Relaxed crystal structures

CsTi3InSn4 (P6/mmm), relaxed in r2SCAN+rVV10:
{"group": "P6/mmm", "cell": {"a": 5.91, "c": 7.464}, "sites": [["Cs", "1a", 0, 0, 0], ["Ti", "3g", 0.5, 0, 0.5], ["In", "1b", 0, 0, 0.5], ["Sn", "4h", "1/3", "2/3", 0.1962]]}

CsPt4InSn4 (P-6m2), relaxed in r2SCAN+rVV10:
{"group": "P-6m2", "cell": {"a": 4.067, "c": 17.094}, "sites": [["Cs", "1a", 0, 0, 0], ["Pt", "2g", 0, 0, 0.254], ["Pt", "2g", 0, 0, 0.419], ["In", "1d", "1/3", "2/3", 0.5], ["Sn", "2h", "1/3", "2/3", 0.1748], ["Sn", "2i", "2/3", "1/3", 0.3384]]}

K2Pt7In2Sn6 (P-3m1), relaxed in r2SCAN+rVV10:
{"group": "P-3m1", "cell": {"a": 4.104, "c": 28.331}, "sites": [["Pt", "1a", 0, 0, 0], ["Pt", "2c", 0, 0, 0.0967], ["Pt", "2c", 0, 0, 0.1939], ["Pt", "2c", 0, 0, 0.2925], ["Sn", "2d", "1/3", "2/3", 0.0496], ["In", "2d", "1/3", "2/3", 0.8538], ["Sn", "2d", "1/3", "2/3", 0.2423], ["Sn", "2d", "1/3", "2/3", 0.6617], ["K", "2d", "1/3", "2/3", 0.4265]]}

K2Ir5In2Sn8 (P-3m1), relaxed in r2SCAN+rVV10:
{"group": "P-3m1", "cell": {"a": 4.465, "c": 25.63}, "sites": [["Ir", "1a", 0, 0, 0], ["Ir", "2d", "1/3", "2/3", 0.1462], ["Ir", "2d", "1/3", "2/3", 0.7163], ["Sn", "2d", "1/3", "2/3", 0.0374], ["In", "2c", 0, 0, 0.1069], ["Sn", "2d", "1/3", "2/3", 0.8222], ["Sn", "2d", "1/3", "2/3", 0.2514], ["Sn", "2c", 0, 0, 0.3207], ["K", "2d", "1/3", "2/3", 0.5818]]}

K3Ir5In2Sn8 (P-3m1), no spin, relaxed in r2SCAN+rVV10:
{"group": "P-3m1", "cell": {"a": 4.475, "c": 29.438}, "sites": [["Ir", "1a", 0, 0, 0], ["Ir", "2d", "1/3", "2/3", 0.1267], ["Ir", "2d", "1/3", "2/3", 0.7538], ["Sn", "2d", "1/3", "2/3", 0.0322], ["In", "2c", 0, 0, 0.0931], ["Sn", "2d", "1/3", "2/3", 0.8459], ["Sn", "2d", "1/3", "2/3", 0.2183], ["Sn", "2c", 0, 0, 0.2781], ["K", "2d", "1/3", "2/3", 0.6372], ["K", "1b", 0, 0, 0.5]]}

K3Rh9In3Sn8 (P-6m2), relaxed in r2SCAN+rVV10:
{"group": "P-6m2", "cell": {"a": 5.625, "c": 20.013}, "sites": [["Rh", "3j", 0.4997, 0.5003, 0], ["Rh", "6n", 0.5003, 0.4997, 0.2114], ["In", "1a", 0, 0, 0], ["In", "2g", 0, 0, 0.2051], ["Sn", "2h", "1/3", "2/3", 0.1059], ["Sn", "2i", "2/3", "1/3", 0.1055], ["Sn", "2h", "1/3", "2/3", 0.3173], ["Sn", "2i", "2/3", "1/3", 0.3184], ["K", "2g", 0, 0, 0.3789], ["K", "1d", "1/3", "2/3", 0.5]]}

K3Ir9In3Sn8 (P-6m2), relaxed in r2SCAN+rVV10:
{"group": "P-6m2", "cell": {"a": 5.637, "c": 20.201}, "sites": [["Ir", "3j", 0.4999, 0.5001, 0], ["Ir", "6n", 0.5002, 0.4998, 0.2125], ["In", "1a", 0, 0, 0], ["In", "2g", 0, 0, 0.2059], ["Sn", "2h", "1/3", "2/3", 0.1066], ["Sn", "2i", "2/3", "1/3", 0.1064], ["Sn", "2h", "1/3", "2/3", 0.3191], ["Sn", "2i", "2/3", "1/3", 0.3201], ["K", "2g", 0, 0, 0.3786], ["K", "1d", "1/3", "2/3", 0.5]]}

Rb3Rh9In3Sn8 (P-6m2), relaxed in r2SCAN+rVV10:
{"group": "P-6m2", "cell": {"a": 5.627, "c": 21.013}, "sites": [["Rh", "3j", 0.5, 0.5, 0], ["Rh", "6n", 0.4999, 0.5001, 0.2012], ["In", "1a", 0, 0, 0], ["In", "2g", 0, 0, 0.1977], ["Sn", "2h", "1/3", "2/3", 0.1006], ["Sn", "2i", "2/3", "1/3", 0.1006], ["Sn", "2h", "1/3", "2/3", 0.3024], ["Sn", "2i", "2/3", "1/3", 0.3022], ["Rb", "2g", 0, 0, 0.375], ["Rb", "1d", "1/3", "2/3", 0.5]]}

RbK2Rh9In3Sn8 (P-6m2), relaxed in r2SCAN+rVV10:
{"group": "P-6m2", "cell": {"a": 5.622, "c": 20.435}, "sites": [["Rh", "3j", 0.4998, 0.5002, 0], ["Rh", "6n", 0.5002, 0.4998, 0.207], ["In", "1a", 0, 0, 0], ["In", "2g", 0, 0, 0.2015], ["Sn", "2h", "1/3", "2/3", 0.1037], ["Sn", "2i", "2/3", "1/3", 0.1034], ["Sn", "2h", "1/3", "2/3", 0.3109], ["Sn", "2i", "2/3", "1/3", 0.312], ["K", "2g", 0, 0, 0.3732], ["Rb", "1d", "1/3", "2/3", 0.5]]}

K3Rh9In3Sn8 (R-3m), relaxed in r2SCAN+rVV10:
{"group": "R-3m", "cell": {"a": 5.632, "c": 58.537}, "sites": [["Rh", "9e", 0.5, 0, 0], ["Rh", "18h", 0.501, 0.499, 0.0722], ["In", "3a", 0, 0, 0], ["In", "6c", 0, 0, 0.07], ["Sn", "6c", 0, 0, 0.3696], ["Sn", "6c", 0, 0, 0.2973], ["Sn", "6c", 0, 0, 0.4412], ["Sn", "6c", 0, 0, 0.2241], ["K", "6c", 0, 0, 0.1295], ["K", "3b", 0, 0, 0.5]]}

K3Rh9In3Sn8 (Pmm2), relaxed in r2SCAN+rVV10:
{"group": "Pmm2", "cell": {"a": 4.439, "b": 4.427, "c": 27.531}, "sites": [["K", "1d", 0.5, 0.5, 0], ["Sn", "1a", 0, 0, 0.0439], ["Rh", "1b", 0, 0.5, 0.1023], ["Rh", "1c", 0.5, 0, 0.1024], ["Sn", "1a", 0, 0, 0.1615], ["Sn", "1d", 0.5, 0.5, 0.1573], ["Rh", "1b", 0, 0.5, 0.2179], ["Rh", "1c", 0.5, 0, 0.2181], ["In", "1a", 0, 0, 0.2824], ["In", "1d", 0.5, 0.5, 0.2813], ["Rh", "1b", 0, 0.5, 0.3443], ["Rh", "1c", 0.5, 0, 0.3439], ["In", "1a", 0, 0, 0.4039], ["Sn", "1d", 0.5, 0.5, 0.4036], ["Rh", "1b", 0, 0.5, 0.4647], ["Rh", "1c", 0.5, 0, 0.4671], ["Sn", "1a", 0, 0, 0.5257], ["Sn", "1d", 0.5, 0.5, 0.5267], ["Rh", "1b", 0, 0.5, 0.5791], ["Sn", "1a", 0, 0, 0.6414], ["Sn", "1d", 0.5, 0.5, 0.6418], ["K", "1c", 0.5, 0, 0.7453], ["K", "1a", 0, 0, 0.8914]]}

K3Rh9In3Sn8 (R-3m), relaxed in r2SCAN+rVV10:
{"group": "R-3m", "cell": {"a": 5.573, "c": 60.109}, "sites": [["Rh", "9e", 0.5, 0, 0], ["Rh", "18h", 0.5012, 0.4988, 0.072], ["In", "3a", 0, 0, 0], ["Sn", "6c", 0, 0, 0.0694], ["In", "6c", 0, 0, 0.3693], ["Sn", "6c", 0, 0, 0.2976], ["Sn", "6c", 0, 0, 0.4408], ["Sn", "6c", 0, 0, 0.225], ["K", "6c", 0, 0, 0.1299], ["K", "3b", 0, 0, 0.5]]}

K3Ir9In3Sn8 (R-3m), relaxed in r2SCAN+rVV10:
{"group": "R-3m", "cell": {"a": 5.644, "c": 59.175}, "sites": [["Ir", "9e", 0.5, 0, 0], ["Ir", "18h", 0.5006, 0.4994, 0.0725], ["In", "3a", 0, 0, 0], ["In", "6c", 0, 0, 0.07], ["Sn", "6c", 0, 0, 0.3697], ["Sn", "6c", 0, 0, 0.2971], ["Sn", "6c", 0, 0, 0.4418], ["Sn", "6c", 0, 0, 0.224], ["K", "6c", 0, 0, 0.1288], ["K", "3b", 0, 0, 0.5]]}

K3Ir9In3Sn8 (P3m1), relaxed in r2SCAN+rVV10:
{"group": "P3m1", "cell": {"a": 4.177, "c": 37.171}, "sites": [["K", "1a", 0, 0, 0], ["Sn", "1b", "1/3", "2/3", 0.0725], ["Ir", "1a", 0, 0, 0.0976], ["In", "1c", "2/3", "1/3", 0.136], ["Ir", "1a", 0, 0, 0.1697], ["Sn", "1b", "1/3", "2/3", 0.2058], ["Ir", "1a", 0, 0, 0.2418], ["Sn", "1c", "2/3", "1/3", 0.2779], ["Ir", "1a", 0, 0, 0.3138], ["In", "1b", "1/3", "2/3", 0.3475], ["Ir", "1a", 0, 0, 0.3863], ["Sn", "1c", "2/3", "1/3", 0.4102], ["K", "1b", "1/3", "2/3", 0.4776], ["K", "1a", 0, 0, 0.5869], ["Sn", "1c", "2/3", "1/3", 0.6596], ["Ir", "1a", 0, 0, 0.6846], ["Sn", "1b", "1/3", "2/3", 0.7247], ["Ir", "1a", 0, 0, 0.7581], ["In", "1c", "2/3", "1/3", 0.7934], ["Ir", "1a", 0, 0, 0.8288], ["Sn", "1b", "1/3", "2/3", 0.8621], ["Ir", "1a", 0, 0, 0.9023], ["Sn", "1c", "2/3", "1/3", 0.9272]]}

K3Ir9In3Sn8 (R32), relaxed in r2SCAN:
{"group": "R32", "cell": {"a": 5.698, "c": 59.271}, "sites": [["K", "3a", 0, 0, 0], ["K", "6c", 0, 0, 0.3728], ["Ir", "9e", 0.5238, 0, 0.5], ["Ir", "18f", 0.0012, 0.5301, 0.428], ["In", "3b", 0, 0, 0.5], ["In", "6c", 0, 0, 0.4308], ["Sn", "6c", 0, 0, 0.059], ["Sn", "6c", 0, 0, 0.1306], ["Sn", "6c", 0, 0, 0.2026], ["Sn", "6c", 0, 0, 0.2751]]}
